Relaxed structures from a DFT study of interstitial H in amorphous InGaZnO4

They can include metastable forms and reference structures, such as a clean host or a free molecule. Learned potentials proposed many of the starting structures, and made any amorphous part.

A periodic cell (Ga24HIn24O96Zn24, charge +1), relaxed in HSE06:
169
Lattice="12.8387 0 0 0 12.8387 0 0 0 12.8387" pbc="T T T"
O 2.518 6.081 0.121
O 12.624 9.375 0.157
In 12.658 12.612 0.175
In 6.563 12.223 0.346
O 6.599 3.902 0.504
O 9.841 6.586 0.458
O 7.08 9.978 0.532
Zn 3.065 10.585 0.48
Zn 11.352 2.789 0.595
O 9.902 9.713 0.561
In 0.806 7.69 0.73
In 8.481 8.202 0.684
In 1.603 2.376 0.829
Ga 5.206 2.755 0.879
Zn 9.391 11.573 0.875
O 2.755 8.548 0.964
O 5.446 0.989 1.09
O 5.125 5.96 1.235
O 1.519 11.676 1.303
H 5.702 5.182 1.396
O 4.782 11.191 1.398
Zn 8.387 3.61 1.488
O 12.604 1.546 1.574
Ga 3.343 5.186 1.603
O 11.208 11.933 1.555
Zn 11.584 9.996 1.735
Zn 10.875 5.979 1.992
O 7.946 12.297 1.954
O 1.89 4.025 2.101
O 10.487 4.007 2.065
O 12.749 6.669 2.312
Zn 4.233 12.81 2.256
O 2.644 1.232 2.374
O 4.576 3.64 2.465
In 6.213 9.952 2.467
O 7.638 8.243 2.609
O 7.521 2.361 2.836
Ga 3.101 8.149 2.826
O 7.566 5.23 2.865
Zn 6.178 6.846 2.937
Ga 1.703 12.477 2.935
Zn 11.682 0.402 2.976
O 2.857 6.317 3.027
O 4.881 8.442 3.146
Ga 8.273 0.742 3.227
O 1.695 9.075 3.494
O 11.322 9.339 3.544
O 10.107 1.381 3.599
In 0.766 5.214 3.606
O 10.072 6.675 3.595
In 2.984 2.82 3.656
Ga 10.634 3.177 3.696
In 6.283 3.784 3.739
Zn 9.34 8.432 3.715
Zn 12.821 8.143 3.842
O 3.203 11.947 3.948
O 0.349 12.769 4.068
Ga 8.767 5.63 4.222
O 12.323 3.626 4.29
O 5.368 5.705 4.382
O 6.094 10.574 4.409
O 9.327 3.936 4.782
O 2.323 4.38 4.807
O 8.188 12.68 4.811
O 4.362 1.983 4.924
Zn 2.244 10.293 4.877
Ga 3.567 5.775 4.965
O 0.101 6.641 5.024
Zn 5.078 9.002 5.162
O 9.004 9.472 5.239
Zn 4.157 0.059 5.406
O 3.396 7.509 5.462
In 10.937 10.088 5.535
Zn 9.758 0.668 5.715
Ga 7.069 11.473 5.662
O 10.983 12.096 5.747
O 6.675 3.735 5.781
O 8.173 6.296 5.824
O 0.635 10.405 6
O 3.689 10.038 6.221
In 0.11 12.419 6.186
In 12.538 3.206 6.316
Ga 8.423 3.311 6.274
In 6.151 6.063 6.432
O 5.848 12.768 6.403
O 10.704 2.357 6.516
O 6.132 8.134 6.519
O 0.686 1.482 6.707
In 4.783 3.033 6.656
O 4.189 5.037 6.702
Zn 8.018 8.715 6.696
Ga 12.774 6.474 6.792
O 2.799 12.704 6.944
O 8.413 1.563 6.994
O 0.703 4.765 7.165
O 11.449 9.027 7.219
In 3.057 8.194 7.334
O 7.388 10.582 7.266
Zn 9.333 6.065 7.397
Ga 6.835 0.847 7.66
O 11.247 5.932 7.714
O 0.967 7.739 7.664
Ga 3.3 11.127 7.661
O 3.095 2.719 7.848
Ga 2.051 1.257 7.895
O 8.725 4.216 7.857
Ga 0.252 9.78 7.852
O 6.005 2.417 8.182
O 12.541 11.573 8.233
In 2.426 4.614 8.299
O 8.869 7.746 8.289
Zn 5.986 9.761 8.303
In 10.004 2.265 8.472
O 2.135 9.914 8.466
O 6.174 5.875 8.586
O 2.992 6.503 8.791
O 4.578 8.524 8.867
Zn 10.522 8.785 8.902
O 4.547 11.197 8.982
O 11.916 3.151 9.131
Ga 11.785 4.995 9.211
O 7.116 0.063 9.27
In 7.017 3.923 9.269
Ga 4.741 6.741 9.351
O 10.3 0.48 9.509
O 1.367 0.811 9.532
Ga 1.032 7.566 9.581
Ga 11.38 11.841 9.593
O 0.552 5.777 9.73
O 12.639 8.985 9.702
O 10.014 10.545 9.83
Zn 5.339 12.655 10.032
O 8.692 2.694 10.076
O 7.15 9.394 10.088
In 8.103 11.328 10.119
In 8.113 7.444 10.193
Zn 3.529 9.84 10.166
O 2.313 3.736 10.321
O 10.675 5.232 10.648
O 3.986 1.045 10.668
In 0.136 2.14 10.674
O 5.425 3.832 10.679
O 7.817 5.381 10.725
Ga 2.428 0.074 10.904
Ga 3.88 2.911 10.936
O 10.095 8.043 10.871
O 2.03 8.203 11.022
O 4.595 6.542 11.167
Zn 0.739 9.979 11.235
Zn 9.228 4.173 11.336
O 12.134 11.416 11.286
In 9.483 1.243 11.393
O 2.432 11.136 11.354
O 6.114 11.435 11.359
In 1.254 5.101 11.616
Zn 10.877 9.766 11.673
Ga 10.897 6.657 11.79
Ga 6.216 9.479 11.766
O 11.495 1.296 11.898
O 4.417 9.234 11.873
In 6.135 5.449 11.993
O 8.585 12.358 12.026
O 1.404 0.96 12.132
O 7.066 7.604 12.083
O 12.645 6.516 12.231
Ga 3.45 7.65 12.153
O 0.239 3.482 12.352
O 9.417 2.897 12.775
O 3.603 3.116 12.805

A periodic cell (Ga24HIn24O96Zn24, charge +1), relaxed in r2SCAN:
169
Lattice="12.8387 0 0 0 12.8387 0 0 0 12.8387" pbc="T T T"
O 2.461 6.067 0.142
O 12.622 9.373 0.144
In 12.646 12.601 0.191
O 6.579 3.743 0.258
O 9.81 6.567 0.436
In 6.564 12.229 0.352
Zn 3.049 10.557 0.512
Zn 11.343 2.789 0.593
O 9.941 9.742 0.56
O 7.109 10.013 0.559
In 0.821 7.671 0.683
In 1.593 2.376 0.831
In 8.532 8.245 0.752
Ga 5.165 2.748 0.912
Zn 9.402 11.593 0.881
O 2.755 8.558 0.98
O 5.426 0.979 1.128
O 4.977 6.252 1.164
O 1.504 11.65 1.319
O 4.769 11.174 1.401
Zn 8.353 3.613 1.456
O 12.596 1.55 1.587
Ga 3.415 5.252 1.619
O 11.208 11.934 1.59
Zn 11.617 9.995 1.741
Zn 10.9 5.986 1.949
O 10.521 4.023 2.027
O 7.957 12.306 1.964
O 1.919 4.044 2.088
O 12.741 6.691 2.295
Zn 4.229 12.785 2.282
O 2.642 1.214 2.372
O 4.572 3.698 2.435
In 6.213 9.958 2.498
O 7.609 8.228 2.643
O 7.572 5.206 2.73
O 7.498 2.369 2.797
Zn 6.07 6.801 2.77
Ga 3.093 8.172 2.831
Ga 1.702 12.458 2.948
Zn 11.683 0.411 3
O 2.832 6.335 3.069
Ga 8.269 0.761 3.227
O 4.861 8.475 3.198
O 10.058 6.707 3.529
O 1.68 9.092 3.504
O 11.312 9.35 3.539
O 10.102 1.396 3.593
In 2.973 2.825 3.642
In 0.78 5.228 3.58
Ga 10.644 3.195 3.661
In 6.282 3.813 3.711
Zn 12.809 8.152 3.817
Zn 9.321 8.448 3.754
O 3.207 11.928 3.964
Ga 8.735 5.658 4.126
O 0.354 12.779 4.087
O 12.339 3.624 4.257
O 5.376 5.722 4.351
O 6.095 10.601 4.451
O 9.315 3.971 4.712
O 2.322 4.371 4.828
O 8.178 12.714 4.827
O 4.389 1.967 4.879
Ga 3.564 5.781 4.949
Zn 2.247 10.27 4.901
O 0.096 6.658 5.008
Zn 5.085 9.003 5.173
O 9.014 9.516 5.261
Zn 4.168 0.044 5.402
O 3.428 7.508 5.487
In 10.987 10.091 5.546
Zn 9.763 0.678 5.714
Ga 7.079 11.498 5.7
O 6.705 3.757 5.761
O 8.175 6.337 5.75
O 10.991 12.116 5.775
O 0.611 10.368 5.997
Ga 8.471 3.321 6.234
O 3.695 10.039 6.235
In 0.14 12.414 6.207
In 12.535 3.235 6.295
In 6.159 6.087 6.405
O 5.832 12.784 6.445
O 10.666 2.416 6.467
In 4.808 3.026 6.617
O 6.144 8.175 6.57
O 0.66 1.502 6.738
O 4.197 5.037 6.692
Zn 8.041 8.751 6.714
Ga 12.776 6.503 6.78
O 2.761 12.684 6.931
O 8.417 1.576 7.004
O 0.714 4.791 7.143
O 11.455 8.977 7.233
Zn 9.349 6.098 7.314
O 7.415 10.62 7.324
In 3.087 8.183 7.365
Ga 6.834 0.88 7.687
O 11.243 5.936 7.682
O 0.988 7.736 7.678
Ga 3.307 11.126 7.68
O 3.129 2.691 7.843
O 8.755 4.255 7.819
Ga 2.048 1.254 7.899
Ga 0.267 9.739 7.872
O 6.022 2.468 8.176
In 2.446 4.606 8.25
O 12.561 11.542 8.235
O 8.861 7.736 8.274
Zn 5.997 9.715 8.3
In 10.009 2.281 8.456
O 2.15 9.905 8.493
O 6.175 5.85 8.58
O 2.999 6.485 8.828
O 4.602 8.488 8.919
Zn 10.524 8.761 8.911
O 4.566 11.153 8.991
O 11.912 3.159 9.111
In 7.075 3.977 9.229
Ga 11.759 5.007 9.197
O 7.121 0.113 9.311
Ga 4.756 6.704 9.406
O 10.316 0.491 9.497
O 1.334 0.774 9.521
Ga 1.076 7.533 9.609
Ga 11.393 11.843 9.584
O 0.542 5.75 9.718
O 12.666 8.952 9.726
O 10.033 10.54 9.808
Zn 5.337 12.62 10.02
O 8.694 2.731 10.068
O 7.159 9.372 10.094
In 8.107 11.314 10.069
In 8.103 7.414 10.192
Zn 3.545 9.774 10.205
O 2.338 3.721 10.289
O 3.935 0.947 10.629
O 10.588 5.266 10.588
In 0.097 2.108 10.663
O 5.502 3.485 10.697
O 7.71 5.378 10.822
Ga 3.787 2.777 10.938
O 10.085 8.063 10.856
Ga 2.372 12.833 10.895
O 2.072 8.137 11.071
O 4.627 6.396 11.198
Zn 0.746 9.945 11.245
O 12.15 11.417 11.276
In 9.45 1.245 11.382
Zn 9.186 4.202 11.371
O 2.432 11.069 11.376
O 6.102 11.421 11.359
H 6.017 3.361 11.535
In 1.256 5.081 11.601
Zn 10.887 9.776 11.662
Ga 10.874 6.662 11.766
Ga 6.239 9.502 11.79
O 11.462 1.288 11.921
O 4.458 9.158 11.89
O 8.582 12.338 12.02
O 1.39 0.936 12.123
O 7.117 7.662 12.139
O 12.609 6.481 12.219
Ga 3.533 7.559 12.246
O 0.221 3.463 12.331
In 6.216 5.706 12.376
O 9.396 2.904 12.777
O 3.576 3.038 12.78

A periodic cell (Ga24HIn24O96Zn24, charge +1), relaxed in HSE06:
169
Lattice="12.8387 0 0 0 12.8387 0 0 0 12.8387" pbc="T T T"
O 2.468 6.068 0.12
O 6.57 3.759 0.245
O 12.623 9.356 0.154
In 12.649 12.61 0.199
O 9.833 6.607 0.445
In 6.556 12.233 0.376
Zn 3.029 10.564 0.522
Zn 11.349 2.799 0.598
O 9.928 9.758 0.564
O 7.094 10.018 0.57
In 0.817 7.659 0.69
In 1.598 2.379 0.825
In 8.533 8.259 0.751
Ga 5.169 2.75 0.902
Zn 9.405 11.615 0.876
O 2.741 8.55 0.971
O 5.429 0.983 1.131
O 4.987 6.231 1.156
O 1.496 11.669 1.333
Zn 8.351 3.604 1.449
O 4.762 11.177 1.406
O 12.607 1.558 1.583
Ga 3.415 5.258 1.606
O 11.216 11.938 1.584
Zn 11.609 10 1.747
O 7.965 12.336 1.949
O 10.523 4.015 2.041
Zn 10.889 5.984 1.964
O 1.932 4.045 2.073
O 12.75 6.677 2.297
Zn 4.222 12.791 2.285
O 2.635 1.229 2.374
O 4.584 3.69 2.43
In 6.191 9.938 2.489
O 7.61 8.226 2.624
O 7.582 5.198 2.75
O 7.501 2.372 2.798
Zn 6.072 6.79 2.766
Ga 3.09 8.164 2.821
Zn 11.685 0.418 2.991
Ga 1.694 12.484 2.958
O 2.835 6.332 3.054
Ga 8.27 0.768 3.23
O 4.855 8.465 3.188
O 1.691 9.082 3.512
O 10.104 1.397 3.598
In 2.99 2.837 3.625
In 0.785 5.218 3.574
O 10.053 6.685 3.551
O 11.325 9.339 3.551
Ga 10.645 3.192 3.674
In 6.285 3.817 3.698
Zn 12.823 8.136 3.831
Zn 9.313 8.425 3.752
O 3.195 11.948 3.967
Ga 8.741 5.631 4.149
O 0.343 12.785 4.093
O 12.34 3.625 4.261
O 5.373 5.711 4.344
O 6.098 10.586 4.428
O 9.321 3.948 4.738
O 2.322 4.372 4.8
O 8.174 12.709 4.818
O 4.36 1.973 4.891
Ga 3.565 5.776 4.941
Zn 2.247 10.28 4.902
O 0.106 6.631 5.013
Zn 5.083 8.993 5.173
O 9.024 9.476 5.266
Zn 4.145 0.062 5.423
O 3.421 7.493 5.493
In 10.965 10.084 5.541
Zn 9.765 0.674 5.71
O 6.689 3.736 5.737
Ga 7.057 11.5 5.679
O 8.167 6.29 5.769
O 10.98 12.095 5.779
O 0.628 10.399 6.015
Ga 8.436 3.323 6.242
O 3.693 10.026 6.24
In 0.11 12.416 6.21
In 12.56 3.204 6.279
In 6.147 6.068 6.394
O 5.843 12.798 6.427
O 10.713 2.378 6.491
O 6.141 8.136 6.545
In 4.805 3.018 6.616
O 0.689 1.482 6.726
O 4.193 5.015 6.668
Zn 8.016 8.742 6.713
Ga 12.797 6.464 6.783
O 8.429 1.58 6.997
O 2.8 12.684 6.974
O 0.717 4.752 7.156
O 11.452 9.025 7.24
Zn 9.35 6.094 7.334
O 7.379 10.599 7.283
In 3.079 8.171 7.361
Ga 6.847 0.876 7.677
O 11.255 5.93 7.684
O 0.981 7.724 7.673
Ga 3.306 11.104 7.686
O 3.133 2.687 7.845
O 8.751 4.242 7.819
Ga 2.056 1.249 7.909
Ga 0.262 9.763 7.872
O 6.043 2.469 8.15
In 2.462 4.596 8.242
O 8.856 7.734 8.295
Zn 5.989 9.734 8.318
O 12.559 11.562 8.251
In 10.016 2.289 8.451
O 2.144 9.888 8.485
O 6.143 5.805 8.552
O 3.009 6.471 8.798
O 4.604 8.474 8.898
Zn 10.51 8.794 8.906
O 4.554 11.136 9.005
O 11.893 3.169 9.154
In 7.071 3.976 9.224
Ga 11.762 5.013 9.206
O 7.11 0.079 9.286
Ga 4.756 6.693 9.386
O 10.344 0.523 9.517
O 1.331 0.805 9.535
Ga 1.059 7.546 9.596
Ga 11.387 11.854 9.596
O 0.539 5.765 9.724
O 12.665 8.967 9.723
O 10.015 10.569 9.819
Zn 5.329 12.608 10.025
O 8.695 2.734 10.058
O 7.166 9.391 10.117
In 8.101 11.335 10.125
In 8.125 7.442 10.217
Zn 3.526 9.754 10.202
O 2.382 3.761 10.283
O 3.925 0.946 10.623
O 10.589 5.297 10.591
In 0.071 2.098 10.675
O 5.522 3.454 10.692
O 7.698 5.404 10.803
Ga 2.362 0.003 10.901
Ga 3.796 2.777 10.933
O 10.096 8.078 10.867
O 2.086 8.145 11.035
O 4.639 6.41 11.184
Zn 0.737 9.95 11.249
Zn 9.181 4.221 11.34
O 12.142 11.425 11.29
In 9.46 1.272 11.382
O 2.421 11.078 11.377
O 6.117 11.438 11.383
H 6.025 3.368 11.536
In 1.266 5.081 11.585
Zn 10.886 9.788 11.673
Ga 10.89 6.678 11.774
Ga 6.234 9.512 11.8
O 11.457 1.291 11.942
O 4.46 9.153 11.884
O 8.584 12.379 12.02
O 1.381 0.937 12.13
O 7.13 7.668 12.147
O 12.624 6.48 12.216
Ga 3.522 7.561 12.221
O 0.245 3.463 12.314
In 6.214 5.718 12.361
O 9.404 2.934 12.759
O 3.582 3.021 12.773

A periodic cell (Ga24HIn24O96Zn24, charge +1), relaxed in r2SCAN:
169
Lattice="12.8387 0 0 0 12.8387 0 0 0 12.8387" pbc="T T T"
O 2.427 6.095 0.146
O 12.616 9.384 0.144
In 12.695 12.594 0.15
In 6.589 12.24 0.309
O 6.732 3.828 0.545
O 9.742 6.526 0.485
O 7.089 10.025 0.527
Zn 3.089 10.567 0.464
Zn 11.402 2.756 0.555
O 9.927 9.721 0.574
In 0.792 7.678 0.693
In 8.471 8.25 0.675
In 1.635 2.382 0.827
Ga 5.237 2.797 0.865
Zn 9.419 11.585 0.859
O 2.732 8.57 0.985
O 5.497 1.023 1.089
O 4.986 6.176 1.119
O 1.538 11.654 1.292
Zn 8.427 3.18 1.359
O 4.79 11.22 1.384
O 11.228 11.946 1.549
O 12.622 1.546 1.566
Ga 3.411 5.239 1.591
Zn 11.614 10.007 1.733
O 7.98 12.326 1.943
O 10.412 3.99 2.023
Zn 10.888 5.957 1.964
O 1.932 4.04 2.099
H 8.063 5.442 2.106
Zn 4.248 0.005 2.211
O 12.72 6.67 2.302
O 2.667 1.212 2.372
O 4.595 3.662 2.452
In 6.207 9.989 2.478
O 7.585 8.255 2.598
Zn 5.937 6.873 2.744
Ga 3.047 8.175 2.832
O 7.574 2.364 2.903
O 7.577 5.419 2.943
Ga 1.731 12.44 2.932
Zn 11.708 0.411 2.973
O 2.839 6.33 3.058
O 4.82 8.516 3.172
Ga 8.307 0.704 3.271
O 10.077 6.756 3.543
O 1.629 9.079 3.506
O 11.278 9.365 3.527
O 10.124 1.384 3.603
In 2.996 2.821 3.648
In 0.795 5.231 3.59
Ga 10.619 3.193 3.668
In 6.271 3.797 3.71
Zn 9.289 8.52 3.667
Zn 12.754 8.141 3.825
O 3.218 11.904 3.954
O 0.374 12.77 4.061
O 12.314 3.643 4.249
O 5.386 5.723 4.336
Ga 8.869 5.744 4.351
O 6.105 10.594 4.443
O 9.324 4.001 4.764
O 2.331 4.367 4.834
O 4.411 1.969 4.894
Ga 3.575 5.776 4.949
Zn 2.236 10.273 4.883
O 8.228 12.652 4.85
O 0.066 6.648 5.015
Zn 5.074 9.016 5.163
O 8.983 9.504 5.247
Zn 4.194 0.025 5.374
O 3.424 7.509 5.468
In 10.953 10.085 5.548
Ga 7.104 11.452 5.71
O 11.005 12.109 5.748
Zn 9.784 0.674 5.753
O 6.703 3.78 5.753
O 8.188 6.385 5.894
O 0.604 10.355 5.981
O 3.681 10.038 6.224
In 0.152 12.403 6.182
In 12.536 3.231 6.289
Ga 8.444 3.325 6.269
In 6.139 6.099 6.439
O 5.854 12.756 6.42
O 10.667 2.416 6.477
In 4.798 3.041 6.634
O 6.13 8.187 6.558
O 0.659 1.495 6.72
O 4.217 5.057 6.696
Zn 8.051 8.708 6.721
Ga 12.75 6.502 6.789
O 2.769 12.69 6.894
O 8.407 1.574 6.984
O 0.701 4.794 7.143
O 11.438 8.964 7.221
In 3.066 8.187 7.346
O 7.432 10.593 7.342
Zn 9.32 6.061 7.488
Ga 6.831 0.867 7.669
O 11.236 5.933 7.725
O 0.973 7.735 7.674
Ga 3.291 11.132 7.665
O 3.1 2.721 7.826
Ga 0.252 9.734 7.849
Ga 2.059 1.253 7.87
O 8.712 4.225 7.872
O 6.001 2.441 8.188
O 12.561 11.535 8.211
In 2.398 4.603 8.311
O 8.866 7.752 8.321
Zn 5.979 9.711 8.284
In 10.007 2.294 8.463
O 2.132 9.909 8.477
O 6.21 5.916 8.617
O 2.986 6.487 8.811
O 4.565 8.513 8.902
Zn 10.534 8.744 8.935
O 4.551 11.192 8.974
O 11.931 3.15 9.108
Ga 11.772 4.992 9.222
O 7.135 0.099 9.286
In 6.986 3.937 9.335
O 10.3 0.443 9.414
Ga 4.739 6.725 9.394
O 1.391 0.76 9.502
Ga 1.058 7.547 9.604
Ga 11.402 11.818 9.568
O 0.553 5.755 9.731
O 12.628 8.944 9.711
O 10.035 10.517 9.811
In 8.097 11.28 10.021
Zn 5.349 12.656 10.008
O 8.684 2.672 10.075
O 7.117 9.366 10.073
In 8.044 7.399 10.205
Zn 3.538 9.817 10.183
O 2.257 3.667 10.329
In 0.209 2.146 10.641
O 10.616 5.216 10.629
O 4.006 1.037 10.653
O 5.413 3.837 10.753
O 7.769 5.357 10.833
Ga 2.458 0.048 10.887
Ga 3.875 2.897 10.941
O 10.037 8.039 10.912
O 2.028 8.175 11.073
O 4.573 6.506 11.187
Zn 0.755 9.952 11.23
In 9.533 1.154 11.307
O 2.441 11.114 11.349
O 6.095 11.427 11.331
O 12.151 11.389 11.261
Zn 9.191 4.136 11.351
In 1.221 5.098 11.631
Zn 10.886 9.755 11.67
O 11.554 1.243 11.824
Ga 10.813 6.627 11.806
Ga 6.204 9.492 11.77
O 4.405 9.233 11.911
O 8.6 12.301 11.993
O 1.456 0.959 12.123
O 7.029 7.634 12.11
In 6.094 5.485 12.205
O 12.557 6.481 12.247
Ga 3.498 7.608 12.247
O 0.222 3.466 12.365
O 9.51 2.779 12.703
O 3.615 3.122 12.809

A periodic cell (Ga24HIn24O96Zn24, charge +1), relaxed in HSE06:
169
Lattice="12.8387 0 0 0 12.8387 0 0 0 12.8387" pbc="T T T"
O 2.435 6.096 0.118
O 12.619 9.367 0.152
In 12.697 12.604 0.157
In 6.579 12.241 0.34
O 6.722 3.819 0.527
O 9.765 6.562 0.49
O 7.08 10.036 0.543
Zn 3.074 10.572 0.47
Zn 11.408 2.769 0.558
O 9.917 9.737 0.575
In 0.792 7.667 0.695
In 8.476 8.264 0.676
In 1.638 2.384 0.826
Ga 5.236 2.787 0.868
Zn 9.423 11.606 0.855
O 2.721 8.559 0.972
O 5.489 1.016 1.105
O 4.995 6.143 1.105
Zn 8.419 3.183 1.34
O 1.53 11.674 1.304
O 4.782 11.215 1.393
O 11.238 11.949 1.543
O 12.629 1.553 1.563
Ga 3.406 5.245 1.573
Zn 11.607 10.012 1.738
O 7.994 12.365 1.928
O 10.42 3.986 2.034
Zn 10.885 5.957 1.973
O 1.944 4.043 2.083
H 8.079 5.451 2.129
Zn 4.24 12.837 2.233
O 12.733 6.659 2.301
O 2.657 1.228 2.377
O 4.608 3.646 2.455
In 6.185 9.962 2.469
O 7.585 8.245 2.578
Zn 5.932 6.855 2.733
Ga 3.045 8.167 2.819
O 7.58 2.372 2.898
Ga 1.718 12.466 2.94
Zn 11.707 0.417 2.964
O 7.592 5.407 2.959
O 2.843 6.328 3.039
O 4.815 8.499 3.159
Ga 8.309 0.717 3.273
O 1.644 9.074 3.512
O 11.292 9.352 3.538
O 10.126 1.386 3.609
In 3.01 2.834 3.635
In 0.799 5.223 3.582
O 10.072 6.73 3.558
Ga 10.62 3.191 3.676
In 6.275 3.797 3.7
Zn 9.286 8.491 3.666
Zn 12.773 8.129 3.837
O 3.206 11.93 3.956
O 0.361 12.773 4.069
O 12.316 3.643 4.249
O 5.384 5.71 4.322
Ga 8.876 5.716 4.372
O 6.104 10.579 4.418
O 9.336 3.979 4.79
O 2.33 4.371 4.805
O 8.218 12.651 4.84
O 4.379 1.979 4.911
Ga 3.579 5.772 4.939
Zn 2.237 10.283 4.885
O 0.075 6.623 5.018
Zn 5.072 9.005 5.162
O 8.995 9.457 5.248
Zn 4.168 0.049 5.401
O 3.412 7.495 5.469
In 10.93 10.077 5.542
Zn 9.782 0.668 5.749
O 6.692 3.761 5.732
Ga 7.075 11.459 5.686
O 10.991 12.088 5.757
O 8.185 6.338 5.908
O 0.624 10.386 6
O 3.681 10.025 6.229
In 0.12 12.405 6.186
In 12.559 3.199 6.268
Ga 8.416 3.327 6.279
In 6.132 6.077 6.424
O 5.862 12.775 6.405
O 10.712 2.379 6.503
O 6.126 8.142 6.527
In 4.793 3.038 6.637
O 0.688 1.475 6.706
O 4.219 5.038 6.664
Zn 8.021 8.701 6.717
Ga 12.772 6.464 6.79
O 2.809 12.69 6.941
O 8.418 1.578 6.98
O 0.698 4.753 7.155
O 11.436 9.013 7.228
In 3.06 8.171 7.34
O 7.391 10.571 7.291
Zn 9.323 6.06 7.503
Ga 6.843 0.865 7.662
O 11.248 5.932 7.726
O 0.968 7.721 7.669
Ga 3.29 11.109 7.671
O 3.102 2.721 7.832
Ga 2.066 1.25 7.881
O 8.715 4.214 7.874
Ga 0.248 9.758 7.85
O 6.02 2.445 8.166
O 12.56 11.555 8.228
In 2.398 4.591 8.316
O 8.856 7.75 8.341
Zn 5.973 9.736 8.31
In 10.012 2.301 8.46
O 2.128 9.89 8.47
O 6.179 5.865 8.584
O 2.999 6.466 8.783
O 4.568 8.496 8.877
Zn 10.516 8.779 8.926
O 4.538 11.172 8.99
O 11.912 3.16 9.155
Ga 11.774 5 9.228
O 7.121 0.065 9.262
In 6.979 3.939 9.329
O 10.321 0.473 9.436
Ga 4.742 6.712 9.372
O 1.389 0.79 9.516
Ga 1.041 7.56 9.591
Ga 11.395 11.829 9.58
O 0.551 5.768 9.735
O 12.628 8.96 9.708
O 10.018 10.546 9.823
Zn 5.341 12.64 10.016
O 8.683 2.678 10.066
O 7.126 9.393 10.092
In 8.094 11.307 10.091
In 8.067 7.431 10.234
Zn 3.521 9.793 10.182
O 2.278 3.69 10.33
O 3.997 1.036 10.649
O 10.613 5.251 10.625
In 0.191 2.142 10.655
O 5.417 3.828 10.749
O 7.752 5.383 10.818
Ga 2.448 0.057 10.893
Ga 3.877 2.896 10.943
O 10.05 8.056 10.92
O 2.045 8.183 11.035
O 4.596 6.522 11.171
Zn 0.749 9.96 11.232
In 9.544 1.185 11.311
Zn 9.188 4.157 11.319
O 12.145 11.398 11.274
O 2.433 11.123 11.351
O 6.112 11.445 11.359
In 1.224 5.098 11.618
Zn 10.89 9.767 11.679
O 11.554 1.247 11.843
Ga 10.828 6.646 11.81
Ga 6.204 9.499 11.782
O 4.409 9.23 11.907
O 8.603 12.345 11.996
O 1.449 0.962 12.129
O 7.049 7.656 12.114
In 6.085 5.47 12.186
O 12.571 6.482 12.244
Ga 3.493 7.609 12.218
O 0.24 3.468 12.357
O 9.519 2.812 12.688
O 3.621 3.105 12.808
